Relaxed structures from a DFT study of Ta on Mo's site beside an adatom of H in free-standing monolayer 2H-MoS2

They can include metastable forms and reference structures, such as a clean host or a free molecule. Learned potentials proposed many of the starting structures, and made any amorphous part.

A slab (HMo35S72Ta), relaxed in r2SCAN+rVV10:
109
Lattice="19.0338 0 0 -9.5169 16.4837 0 0 0 19" pbc="T T F"
S 4.759 4.58 7.75
S 7.93 4.577 7.749
S -3.171 7.326 7.75
S 0.002 7.329 7.749
S 3.174 7.33 7.748
S -4.757 10.073 7.749
S -1.583 10.075 7.747
S -1.582 15.567 7.75
S 3.174 1.833 7.762
S 6.346 1.83 7.75
S 9.519 1.83 7.754
S 12.692 1.827 7.771
S 15.859 1.813 7.801
S -0.002 1.859 7.76
S -1.588 4.582 7.762
S 1.59 4.586 7.754
S 11.103 4.574 7.754
S 14.276 4.571 7.763
S 6.344 7.325 7.751
S 9.515 7.323 7.751
S 12.69 7.322 7.75
S 1.59 10.076 7.751
S 4.76 10.073 7.759
S 7.926 10.071 7.764
S 11.102 10.07 7.756
S -6.348 12.818 7.763
S -3.171 12.821 7.751
S 0.006 12.822 7.752
S 3.181 12.823 7.768
S 6.348 12.817 7.786
S 9.507 12.817 7.788
S 7.903 15.548 7.822
S -7.916 15.557 7.762
S -4.753 15.567 7.754
S 1.592 15.569 7.763
S 4.768 15.576 7.802
Ta 0.016 0.023 9.35
Mo 3.196 0.004 9.319
Mo 9.515 -0.001 9.311
Mo 12.676 0.002 9.336
Mo 7.931 2.747 9.306
Mo 11.099 2.747 9.316
Mo -1.594 2.768 9.333
Mo 1.602 2.768 9.321
Mo 4.764 2.75 9.308
Mo 14.266 2.751 9.334
Mo -3.173 5.503 9.313
Mo 0.003 5.503 9.311
Mo 3.175 5.503 9.307
Mo 6.345 5.493 9.305
Mo 9.515 5.492 9.306
Mo 12.687 5.494 9.31
Mo -4.757 8.242 9.305
Mo -1.584 8.245 9.304
Mo 1.588 8.245 9.305
Mo 4.758 8.239 9.309
Mo 7.929 8.234 9.31
Mo 11.104 8.235 9.307
Mo -6.339 10.982 9.311
Mo -3.169 10.988 9.305
Mo 0.002 10.989 9.306
Mo 3.171 10.984 9.315
Mo 6.338 10.977 9.329
Mo 9.518 10.971 9.322
Mo -4.753 13.734 9.311
Mo -1.583 13.735 9.306
Mo 1.585 13.735 9.317
Mo 4.756 13.727 9.341
Mo 11.108 13.716 9.332
Mo -3.165 16.481 9.307
Mo 15.845 0.001 9.379
Mo 7.919 13.692 9.369
S 3.186 1.839 10.869
S 6.348 1.831 10.862
S 9.509 1.832 10.867
S 12.672 1.84 10.886
S 0.012 1.892 10.91
S 15.857 1.881 10.897
S -1.585 4.605 10.875
S 1.596 4.599 10.87
S 4.761 4.582 10.862
S 7.929 4.577 10.861
S 11.098 4.582 10.866
S 14.27 4.596 10.873
S -3.171 7.335 10.864
S 0.002 7.334 10.863
S 3.172 7.329 10.864
S 6.343 7.319 10.864
S 9.518 7.32 10.863
S 12.691 7.326 10.862
S -4.751 10.07 10.863
S -1.584 10.074 10.861
S 1.582 10.07 10.865
S 4.749 10.058 10.874
S 7.93 10.052 10.876
S 11.113 10.057 10.868
S -6.329 12.807 10.874
S -3.167 12.817 10.863
S -0.004 12.817 10.866
S 3.158 12.806 10.88
S 6.324 12.784 10.907
S 9.539 12.774 10.893
S 4.696 15.543 10.91
S -7.875 15.552 10.905
S -4.74 15.566 10.869
S -1.586 15.565 10.865
S 1.565 15.564 10.877
S 8.06 15.46 11.046
H 6.764 16.017 11.253

A slab (HMo35S72Ta, charge +1, net moment 1 μB), relaxed in HSE06:
109
Lattice="18.902 0 0 -9.451 16.3696 0 0 0 19" pbc="T T F"
S 3.166 1.824 7.333
S 6.308 1.819 7.329
S 9.447 1.819 7.33
S 12.592 1.822 7.34
S 15.739 1.825 7.349
S 0 1.874 7.32
S 7.876 4.548 7.327
S 11.021 4.546 7.331
S -1.581 4.577 7.324
S 1.587 4.562 7.328
S 4.73 4.551 7.328
S 14.165 4.553 7.33
S -3.153 7.281 7.328
S 0.001 7.282 7.326
S 3.152 7.282 7.324
S 6.301 7.272 7.329
S 9.448 7.271 7.329
S 12.599 7.276 7.328
S -4.723 10.001 7.327
S -1.573 10.006 7.326
S 1.576 10.004 7.328
S 4.721 9.995 7.33
S 7.873 9.994 7.338
S 11.028 9.993 7.333
S -6.293 12.72 7.337
S -3.145 12.729 7.328
S 0 12.731 7.329
S 3.149 12.73 7.338
S 6.294 12.707 7.339
S 9.453 12.706 7.342
S -7.819 15.431 7.302
S -4.708 15.459 7.333
S -1.57 15.458 7.328
S 1.567 15.459 7.335
S 4.689 15.454 7.336
S 7.839 15.445 7.397
Ta 0.094 0.011 8.88
Mo 3.18 0.009 8.884
Mo 6.313 -0.001 8.879
Mo 9.447 0.001 8.881
Mo 12.582 0 8.892
Mo 15.655 0.009 8.902
Mo 1.595 2.75 8.88
Mo 4.737 2.731 8.878
Mo 7.877 2.731 8.878
Mo 11.016 2.728 8.883
Mo 14.167 2.741 8.888
Mo -1.585 2.786 8.881
Mo 0.003 5.466 8.877
Mo 3.156 5.472 8.876
Mo 6.302 5.456 8.877
Mo 9.448 5.456 8.878
Mo 12.596 5.462 8.879
Mo 15.742 5.464 8.878
Mo -4.726 8.185 8.877
Mo -1.574 8.191 8.875
Mo 1.577 8.186 8.876
Mo 4.724 8.181 8.878
Mo 7.875 8.176 8.881
Mo 11.025 8.176 8.879
Mo -6.294 10.901 8.881
Mo -3.148 10.91 8.877
Mo 0.001 10.913 8.877
Mo 3.149 10.907 8.881
Mo 6.287 10.894 8.888
Mo 9.457 10.893 8.888
Mo -4.714 13.636 8.88
Mo -1.572 13.64 8.879
Mo 1.569 13.639 8.883
Mo 4.723 13.636 8.891
Mo 7.868 13.563 8.903
Mo 11.029 13.613 8.888
S 3.169 1.829 10.428
S 6.309 1.82 10.428
S 9.443 1.82 10.431
S 12.585 1.829 10.435
S 15.739 1.847 10.431
S 0.003 1.882 10.441
S 7.875 4.548 10.428
S -1.579 4.582 10.433
S 1.588 4.566 10.426
S 4.729 4.552 10.425
S 11.02 4.55 10.428
S 14.165 4.563 10.432
S -3.151 7.283 10.425
S 0.001 7.283 10.425
S 3.15 7.28 10.429
S 6.299 7.269 10.428
S 9.449 7.269 10.429
S 12.6 7.277 10.428
S -4.72 9.999 10.428
S -1.573 10.005 10.426
S 1.573 10.001 10.427
S 4.713 9.987 10.434
S 7.873 9.984 10.433
S 11.036 9.986 10.431
S -6.286 12.716 10.429
S -3.144 12.727 10.428
S -0.003 12.727 10.429
S 3.141 12.723 10.431
S 6.279 12.691 10.448
S 9.47 12.693 10.443
S 7.843 15.438 10.351
S -4.704 15.458 10.428
S -1.572 15.457 10.43
S 1.556 15.456 10.435
S -7.812 15.432 10.468
S 4.671 15.447 10.456
H 7.759 15.414 11.698

A slab (HMo35S72Ta), relaxed in HSE06:
109
Lattice="18.902 0 0 -9.451 16.3696 0 0 0 19" pbc="T T F"
S 3.158 1.823 7.334
S 6.305 1.819 7.327
S 9.45 1.819 7.329
S 12.595 1.82 7.337
S 15.738 1.831 7.341
S 0.006 1.871 7.307
S 4.728 4.55 7.327
S 7.876 4.547 7.328
S 11.024 4.547 7.33
S -1.58 4.56 7.331
S 1.582 4.562 7.327
S 14.172 4.552 7.332
S -3.15 7.28 7.326
S 0.001 7.28 7.326
S 3.151 7.28 7.326
S 6.301 7.274 7.329
S 9.45 7.273 7.33
S 12.601 7.275 7.329
S -4.721 10.001 7.327
S -1.573 10.005 7.325
S 1.576 10.005 7.326
S 4.722 9.998 7.33
S 7.874 9.998 7.337
S 11.028 9.997 7.333
S -6.292 12.721 7.332
S -3.145 12.73 7.326
S 0.002 12.731 7.326
S 3.15 12.732 7.333
S 6.293 12.713 7.335
S 9.455 12.714 7.341
S -7.827 15.438 7.307
S -4.708 15.458 7.326
S -1.57 15.458 7.326
S 1.569 15.46 7.33
S 4.705 15.463 7.335
S 7.845 15.442 7.371
Ta 0.058 0.033 8.876
Mo 3.183 0 8.879
Mo 9.448 0 8.877
Mo 15.686 0.026 8.896
Mo 4.733 2.732 8.876
Mo 7.877 2.728 8.876
Mo 11.02 2.73 8.88
Mo 14.167 2.74 8.886
Mo 17.311 2.75 8.883
Mo 1.592 2.756 8.879
Mo -3.154 5.468 8.878
Mo 0.002 5.466 8.876
Mo 3.154 5.466 8.875
Mo 6.302 5.457 8.876
Mo 9.45 5.455 8.877
Mo 12.597 5.459 8.878
Mo -4.724 8.186 8.876
Mo -1.574 8.189 8.874
Mo 1.576 8.189 8.875
Mo 4.724 8.182 8.877
Mo 7.875 8.178 8.88
Mo 11.027 8.18 8.878
Mo -6.293 10.904 8.878
Mo -3.146 10.912 8.874
Mo 0.002 10.914 8.874
Mo 3.148 10.91 8.878
Mo 6.289 10.899 8.886
Mo 9.456 10.899 8.886
Mo -4.715 13.638 8.877
Mo -1.571 13.64 8.875
Mo 1.571 13.641 8.878
Mo 4.721 13.639 8.885
Mo 7.866 13.572 8.897
Mo 11.037 13.617 8.884
Mo -3.139 16.368 8.875
Mo 3.133 16.366 8.886
S 3.163 1.826 10.422
S 6.305 1.819 10.424
S 9.446 1.819 10.426
S 12.588 1.824 10.431
S 15.738 1.849 10.436
S 7.875 4.546 10.424
S 11.022 4.549 10.426
S -1.578 4.566 10.427
S 1.583 4.567 10.427
S 4.728 4.55 10.424
S 14.171 4.561 10.428
S -3.149 7.283 10.425
S 0.001 7.282 10.424
S 3.149 7.279 10.425
S 6.299 7.271 10.425
S 9.451 7.27 10.426
S 12.603 7.276 10.425
S -4.718 10.001 10.425
S -1.572 10.005 10.423
S 1.573 10.004 10.424
S 4.715 9.992 10.429
S 7.873 9.989 10.431
S 11.035 9.991 10.428
S -6.285 12.719 10.427
S -3.143 12.729 10.424
S -0.001 12.729 10.424
S 3.143 12.727 10.427
S 6.278 12.7 10.442
S 9.471 12.704 10.436
S 7.846 15.442 10.351
S -4.704 15.458 10.427
S -1.572 15.457 10.425
S 1.559 15.456 10.43
S 4.687 15.456 10.442
S 0.01 1.879 10.452
S -7.818 15.438 10.452
H 7.748 15.378 11.693

A slab (HMo35S72Ta), relaxed in HSE06:
109
Lattice="18.902 0 0 -9.451 16.3696 0 0 0 19" pbc="T T F"
S 9.452 1.819 7.749
S 12.601 1.818 7.749
S 7.878 4.547 7.75
S 11.027 4.546 7.747
S 14.177 4.547 7.749
S -3.151 7.279 7.747
S -0.001 7.277 7.749
S 3.15 7.278 7.749
S 6.301 7.275 7.749
S 9.452 7.274 7.75
S 12.602 7.275 7.749
S -1.579 10.007 7.75
S 1.572 10.005 7.747
S 4.723 10.002 7.748
S -0.006 12.733 7.75
S 3.148 12.732 7.749
S 1.572 15.459 7.747
S 0.002 1.846 7.754
S 3.157 1.817 7.782
S 6.303 1.819 7.76
S 15.751 1.819 7.763
S 4.729 4.547 7.757
S -1.578 4.552 7.754
S 1.581 4.551 7.76
S -4.726 10.004 7.754
S 7.878 10.001 7.757
S 11.027 10.001 7.761
S -6.31 12.73 7.78
S -3.162 12.738 7.764
S 6.3 12.724 7.76
S 9.456 12.727 7.782
S -7.836 15.437 7.796
S 7.853 15.445 7.755
S -4.728 15.468 7.779
S -1.576 15.46 7.754
S 4.719 15.46 7.754
Mo 3.181 0.021 9.349
Mo 6.315 0.002 9.312
Mo 9.453 -0.001 9.298
Mo 15.728 0.003 9.311
Ta 18.898 0.002 9.323
Mo 1.596 2.747 9.32
Mo 4.737 2.736 9.315
Mo 7.882 2.73 9.3
Mo 11.026 2.728 9.295
Mo 14.172 2.731 9.301
Mo 17.312 2.746 9.312
Mo -3.153 5.464 9.298
Mo 0 5.463 9.302
Mo 3.154 5.467 9.302
Mo 6.305 5.459 9.299
Mo 9.453 5.455 9.296
Mo 12.601 5.456 9.296
Mo -4.724 8.183 9.298
Mo -1.576 8.188 9.296
Mo 1.574 8.188 9.296
Mo 4.724 8.185 9.296
Mo 7.876 8.18 9.299
Mo 11.027 8.179 9.301
Mo -3.151 10.913 9.303
Mo -0.002 10.914 9.296
Mo 3.147 10.912 9.296
Mo 6.294 10.904 9.302
Mo 9.45 10.9 9.316
Mo 12.607 10.9 9.313
Mo -4.727 13.643 9.323
Mo -1.575 13.642 9.303
Mo 1.571 13.64 9.296
Mo 4.719 13.638 9.302
Mo 7.87 13.614 9.32
Mo 11.022 13.604 9.35
Mo 3.142 16.367 9.298
S 9.457 1.819 10.845
S 12.596 1.819 10.845
S 7.881 4.55 10.846
S 11.028 4.546 10.843
S 14.174 4.551 10.845
S -3.15 7.279 10.846
S -0.001 7.283 10.845
S 3.15 7.284 10.847
S 6.3 7.276 10.845
S 9.451 7.269 10.846
S 12.603 7.27 10.845
S -1.573 10.004 10.846
S 1.572 10.005 10.844
S 4.717 9.999 10.847
S 0.001 12.73 10.846
S 3.143 12.729 10.845
S 1.572 15.458 10.846
S 6.318 1.826 10.857
S 15.738 1.826 10.853
S -0.002 1.891 10.886
S 3.17 1.853 10.877
S -1.584 4.566 10.851
S 1.582 4.571 10.856
S 4.734 4.562 10.852
S -4.717 9.991 10.853
S 7.867 9.989 10.852
S 11.029 9.985 10.857
S -6.283 12.693 10.876
S -3.143 12.728 10.857
S 6.283 12.714 10.855
S 9.43 12.698 10.878
S 7.813 15.426 10.885
S -4.683 15.465 10.876
S -1.56 15.459 10.853
S 4.705 15.458 10.851
S -7.709 15.365 11.008
H -8.922 16.08 11.253

A slab (HMo35S72Ta, charge +2), relaxed in HSE06:
109
Lattice="18.902 0 0 -9.451 16.3696 0 0 0 19" pbc="T T F"
S 3.166 1.829 7.322
S 6.313 1.816 7.316
S 9.446 1.818 7.318
S 12.596 1.823 7.33
S 15.743 1.819 7.338
S -0.004 1.871 7.309
S 11.025 4.543 7.319
S 14.164 4.549 7.319
S -1.581 4.575 7.316
S 1.589 4.559 7.319
S 4.727 4.55 7.317
S 7.878 4.551 7.314
S -3.15 7.277 7.317
S -0.002 7.281 7.313
S 3.153 7.286 7.31
S 6.304 7.271 7.317
S 9.446 7.27 7.316
S 12.6 7.278 7.315
S -4.725 9.999 7.314
S -1.571 10.009 7.313
S 1.58 10.002 7.316
S 4.72 9.996 7.318
S 7.874 9.997 7.326
S 11.03 9.991 7.321
S -6.294 12.723 7.326
S -3.141 12.726 7.315
S -0.001 12.73 7.317
S 3.152 12.734 7.326
S 6.297 12.706 7.33
S 9.448 12.706 7.332
S -7.827 15.43 7.297
S -4.714 15.458 7.324
S -1.567 15.461 7.315
S 1.573 15.457 7.323
S 4.694 15.455 7.33
S 7.84 15.447 7.389
Ta 0.088 0.016 8.876
Mo 3.176 0.02 8.874
Mo 12.584 0.004 8.883
Mo 15.659 0.011 8.899
Mo 1.585 2.743 8.871
Mo 4.744 2.727 8.867
Mo 7.878 2.738 8.866
Mo 11.013 2.725 8.872
Mo 14.177 2.736 8.879
Mo -1.585 2.781 8.874
Mo 0.007 5.464 8.866
Mo 3.158 5.48 8.865
Mo 6.3 5.452 8.865
Mo 9.453 5.453 8.866
Mo 12.597 5.467 8.868
Mo 15.736 5.459 8.868
Mo -4.721 8.182 8.865
Mo -1.574 8.197 8.864
Mo 1.573 8.182 8.864
Mo 4.727 8.179 8.867
Mo 7.876 8.18 8.869
Mo 11.021 8.172 8.868
Mo -6.294 10.906 8.869
Mo -3.151 10.906 8.865
Mo 0.006 10.909 8.865
Mo 3.15 10.912 8.87
Mo 6.285 10.891 8.878
Mo 9.461 10.892 8.878
Mo -4.706 13.629 8.868
Mo -1.572 13.645 8.867
Mo 1.567 13.636 8.871
Mo 4.727 13.634 8.883
Mo 7.868 13.565 8.898
Mo 11.022 13.61 8.88
Mo -3.141 16.365 8.867
Mo 0.003 16.366 8.87
S 3.171 1.834 10.419
S 6.314 1.817 10.417
S 9.441 1.819 10.42
S 12.587 1.832 10.426
S 15.742 1.845 10.428
S 0 1.883 10.439
S 11.024 4.548 10.417
S -1.579 4.583 10.422
S 1.591 4.565 10.415
S 4.727 4.552 10.414
S 7.877 4.552 10.418
S 14.162 4.561 10.423
S -3.148 7.28 10.413
S -0.002 7.283 10.415
S 3.151 7.285 10.419
S 6.302 7.267 10.417
S 9.448 7.267 10.419
S 12.602 7.279 10.418
S -4.721 9.997 10.418
S -1.572 10.007 10.416
S 1.576 9.999 10.416
S 4.712 9.987 10.424
S 7.874 9.986 10.424
S 11.039 9.983 10.421
S -6.285 12.718 10.418
S -3.139 12.723 10.418
S -0.005 12.726 10.418
S 3.142 12.725 10.423
S 6.28 12.688 10.441
S 9.467 12.69 10.437
S 4.671 15.446 10.447
S 7.845 15.441 10.355
S -4.707 15.457 10.415
S -1.569 15.459 10.42
S 1.56 15.453 10.425
S -7.813 15.429 10.458
H 7.767 15.411 11.703

A slab (HMo35S72Ta, charge -1, net moment 1 μB), relaxed in r2SCAN+rVV10:
109
Lattice="19.0338 0 0 -9.5169 16.4837 0 0 0 19" pbc="T T F"
S 4.724 15.547 7.348
S 0.004 1.845 7.399
S 3.17 1.831 7.402
S 6.34 1.83 7.384
S 9.51 1.83 7.372
S 12.683 1.833 7.366
S 15.856 1.862 7.354
S -1.583 4.585 7.39
S 1.588 4.584 7.395
S 4.755 4.58 7.391
S 7.926 4.58 7.382
S 11.1 4.583 7.373
S 14.275 4.593 7.372
S -3.168 7.332 7.381
S 0.003 7.329 7.389
S 3.172 7.33 7.392
S 6.342 7.328 7.391
S 9.514 7.329 7.385
S 12.69 7.331 7.379
S -4.755 10.073 7.383
S -1.583 10.073 7.384
S 1.588 10.073 7.389
S 4.76 10.075 7.398
S 7.927 10.075 7.4
S 11.104 10.074 7.391
S -6.343 12.815 7.394
S -3.172 12.817 7.384
S -0.001 12.814 7.38
S 3.176 12.814 7.39
S 6.357 12.817 7.418
S 9.51 12.821 7.421
S 7.913 15.544 7.439
S -7.914 15.555 7.404
S -4.754 15.564 7.389
S -1.59 15.562 7.377
S 1.57 15.558 7.367
Mo 15.791 0.034 8.872
Mo 4.762 2.749 8.947
Mo 7.93 2.746 8.934
Mo 11.098 2.748 8.923
Mo 14.269 2.76 8.92
Mo -3.174 5.504 8.937
Mo 0 5.503 8.948
Mo 3.173 5.502 8.948
Mo 6.344 5.495 8.943
Mo 9.516 5.494 8.934
Mo 12.688 5.498 8.93
Mo -4.755 8.243 8.937
Mo -1.585 8.245 8.941
Mo 1.585 8.245 8.947
Mo 4.756 8.242 8.949
Mo 7.93 8.239 8.947
Mo 11.106 8.238 8.94
Mo -6.335 10.982 8.946
Mo -3.168 10.987 8.94
Mo 0 10.988 8.941
Mo 3.168 10.987 8.949
Mo -4.75 13.731 8.946
Mo -1.584 13.732 8.936
Mo 1.581 13.734 8.934
Mo 4.755 13.735 8.949
Mo -3.165 16.478 8.939
Mo -0.004 16.48 8.928
Mo 3.152 16.476 8.916
Ta 0.01 0.001 8.999
Mo 3.199 0 8.957
Mo 1.597 2.765 8.96
Mo 17.435 2.76 8.951
Mo 6.34 10.983 8.963
Mo 9.521 10.975 8.956
Mo -7.915 13.711 8.967
Mo 7.935 13.705 9.004
S 3.183 1.836 10.507
S 6.352 1.829 10.494
S 9.519 1.829 10.483
S 12.684 1.829 10.47
S 15.847 1.829 10.477
S 0 1.883 10.541
S -1.595 4.591 10.5
S 1.589 4.595 10.509
S 4.761 4.581 10.501
S 7.934 4.575 10.491
S 11.104 4.574 10.484
S 14.271 4.58 10.486
S -3.173 7.329 10.495
S -0.003 7.332 10.502
S 3.17 7.33 10.505
S 6.344 7.322 10.502
S 9.52 7.319 10.495
S 12.692 7.322 10.491
S -4.749 10.067 10.498
S -1.585 10.074 10.498
S 1.581 10.075 10.503
S 4.749 10.068 10.51
S 7.931 10.06 10.512
S 11.115 10.059 10.502
S -6.323 12.804 10.511
S -3.163 12.816 10.497
S 0 12.821 10.494
S 3.163 12.824 10.499
S 6.318 12.804 10.527
S 9.539 12.783 10.524
S -7.871 15.546 10.541
S -4.735 15.563 10.504
S -1.579 15.564 10.491
S 1.58 15.569 10.485
S 4.745 15.585 10.474
S 8.002 15.485 10.71
H 8.866 14.945 11.652

A slab (HMo35S72Ta, charge -1, net moment 1 μB), relaxed in r2SCAN+rVV10:
109
Lattice="19.0338 0 0 -9.5169 16.4837 0 0 0 19" pbc="T T F"
S 3.179 1.835 7.34
S 6.346 1.831 7.335
S 9.515 1.83 7.337
S 12.684 1.834 7.344
S 0.005 1.877 7.311
S 15.846 1.851 7.339
S -1.59 4.591 7.337
S 1.591 4.592 7.333
S 4.759 4.579 7.335
S 7.93 4.577 7.337
S 11.1 4.578 7.339
S 14.27 4.586 7.338
S -3.173 7.331 7.334
S 0 7.329 7.333
S 3.172 7.329 7.334
S 6.343 7.324 7.337
S 9.516 7.322 7.339
S 12.69 7.326 7.336
S -4.754 10.069 7.334
S -1.586 10.073 7.333
S 1.583 10.072 7.335
S 4.754 10.066 7.339
S 7.931 10.066 7.344
S 11.107 10.064 7.338
S -6.334 12.81 7.337
S -3.169 12.817 7.333
S -0.002 12.817 7.335
S 3.168 12.817 7.34
S 6.33 12.8 7.339
S 9.527 12.797 7.339
S -7.888 15.548 7.311
S -4.744 15.564 7.333
S -1.583 15.565 7.334
S 1.578 15.566 7.339
S 4.734 15.564 7.338
S 7.898 15.548 7.384
Ta 0.06 0.034 8.88
Mo 3.2 -0.001 8.891
Mo 9.511 -0.001 8.892
Mo 15.785 0.042 8.902
Mo 4.763 2.749 8.89
Mo 7.93 2.745 8.891
Mo 11.097 2.747 8.894
Mo 1.6 2.77 8.891
Mo 14.269 2.761 8.897
Mo 17.432 2.766 8.893
Mo -3.175 5.505 8.891
Mo 0.001 5.504 8.89
Mo 3.174 5.501 8.89
Mo 6.343 5.493 8.891
Mo 9.514 5.492 8.892
Mo 12.686 5.5 8.892
Mo -4.757 8.242 8.89
Mo -1.585 8.243 8.889
Mo 1.584 8.242 8.889
Mo 4.756 8.236 8.892
Mo 7.928 8.235 8.894
Mo 11.107 8.235 8.892
Mo -6.336 10.98 8.891
Mo -3.17 10.988 8.889
Mo -0.003 10.986 8.889
Mo 3.164 10.986 8.892
Mo 6.336 10.975 8.898
Mo 9.527 10.975 8.898
Mo 7.93 13.648 8.902
Mo -4.749 13.731 8.89
Mo -1.586 13.733 8.89
Mo 1.58 13.729 8.892
Mo 4.749 13.73 8.896
Mo 11.112 13.712 8.893
Mo -3.165 16.481 8.89
Mo 3.156 16.482 8.898
S 7.899 15.549 10.341
S 3.181 1.835 10.441
S 6.346 1.83 10.445
S 9.512 1.829 10.446
S 12.679 1.837 10.448
S -1.588 4.594 10.444
S 1.591 4.594 10.446
S 4.758 4.579 10.445
S 7.929 4.577 10.445
S 11.099 4.58 10.446
S 14.27 4.592 10.448
S -3.172 7.332 10.446
S -0.001 7.33 10.445
S 3.17 7.328 10.446
S 6.341 7.321 10.446
S 9.517 7.321 10.446
S 12.692 7.327 10.447
S -4.752 10.069 10.446
S -1.586 10.073 10.444
S 1.58 10.071 10.445
S 4.748 10.061 10.447
S 7.932 10.06 10.448
S 11.113 10.061 10.448
S -6.331 12.81 10.445
S -3.169 12.817 10.445
S -0.004 12.815 10.445
S 3.164 12.815 10.446
S -4.742 15.563 10.446
S -1.585 15.564 10.446
S 1.571 15.563 10.447
S 0.007 1.878 10.464
S 15.849 1.864 10.456
S 6.321 12.791 10.458
S 9.54 12.792 10.456
S -7.887 15.549 10.465
S 4.722 15.56 10.458
H 7.809 15.496 11.689

A slab (HMo35S72Ta, charge -1, net moment 1 μB), relaxed in r2SCAN+rVV10:
109
Lattice="19.0338 0 0 -9.5169 16.4837 0 0 0 19" pbc="T T F"
S -0.007 1.837 7.737
S 3.169 1.826 7.715
S 6.343 1.826 7.697
S 9.519 1.826 7.697
S 12.691 1.825 7.714
S 15.861 1.82 7.75
S -1.589 4.571 7.714
S 1.582 4.579 7.699
S 4.754 4.572 7.689
S 7.93 4.572 7.684
S 11.106 4.572 7.689
S 14.279 4.577 7.7
S -3.168 7.325 7.69
S -0.003 7.324 7.69
S 3.164 7.323 7.68
S 6.34 7.319 7.674
S 9.521 7.319 7.675
S 12.696 7.323 7.682
S -4.749 10.073 7.685
S -1.583 10.074 7.689
S 1.581 10.075 7.685
S 4.741 10.063 7.67
S 7.931 10.067 7.67
S 11.119 10.064 7.676
S -6.335 12.822 7.699
S -3.166 12.821 7.695
S 0.002 12.823 7.696
S 3.17 12.832 7.701
S 6.3 12.803 7.657
S 9.552 12.797 7.661
S -7.926 15.569 7.725
S -4.755 15.567 7.705
S -1.581 15.565 7.699
S 1.593 15.569 7.71
S 4.771 15.587 7.744
S 7.9 15.566 7.787
Mo 7.931 2.746 9.247
Mo 3.172 5.502 9.244
Mo 6.343 5.494 9.236
Mo 9.516 5.493 9.237
Mo 12.687 5.499 9.245
Mo -4.754 8.243 9.241
Mo -1.584 8.245 9.246
Mo 1.585 8.244 9.241
Mo 4.753 8.238 9.23
Mo 7.93 8.236 9.225
Mo 11.107 8.237 9.233
Mo -6.334 10.981 9.242
Mo -3.166 10.987 9.246
Mo 0.001 10.988 9.246
Mo 3.168 10.985 9.24
Mo 6.327 10.971 9.219
Mo 9.53 10.974 9.226
Mo 7.933 13.642 9.171
Ta 0.012 0 9.345
Mo 3.195 -0.001 9.276
Mo 12.681 0 9.281
Mo 15.828 0.024 9.348
Mo 4.762 2.748 9.254
Mo 11.099 2.748 9.255
Mo 1.601 2.77 9.272
Mo 14.262 2.762 9.272
Mo 17.432 2.768 9.295
Mo -3.173 5.506 9.256
Mo 0 5.503 9.257
Mo -7.918 13.718 9.266
Mo -4.746 13.73 9.256
Mo -1.582 13.732 9.253
Mo 1.581 13.733 9.259
Mo 4.751 13.737 9.265
Mo -3.164 16.479 9.256
Mo 0 16.481 9.257
S 3.187 1.839 10.82
S 6.35 1.833 10.807
S 9.511 1.834 10.808
S 12.672 1.842 10.825
S -1.59 4.611 10.826
S 1.597 4.605 10.814
S 4.762 4.587 10.799
S 7.929 4.583 10.794
S 11.097 4.587 10.8
S 14.265 4.603 10.812
S -3.172 7.338 10.804
S 0.003 7.338 10.804
S 3.174 7.333 10.795
S 6.345 7.328 10.785
S 9.514 7.328 10.786
S 12.688 7.331 10.795
S -4.753 10.069 10.8
S -1.583 10.073 10.803
S 1.587 10.071 10.799
S 4.756 10.063 10.788
S 7.928 10.066 10.772
S 11.106 10.064 10.79
S -6.329 12.801 10.809
S -3.164 12.812 10.809
S -0.002 12.812 10.811
S 3.166 12.807 10.809
S 6.344 12.79 10.782
S 9.522 12.802 10.788
S -4.736 15.559 10.819
S -1.583 15.563 10.812
S 1.572 15.561 10.821
S 0.024 1.911 10.87
S 15.822 1.894 10.856
S -7.873 15.536 10.867
S 4.722 15.552 10.855
S 7.897 15.906 11.199
H 7.844 14.559 11.343
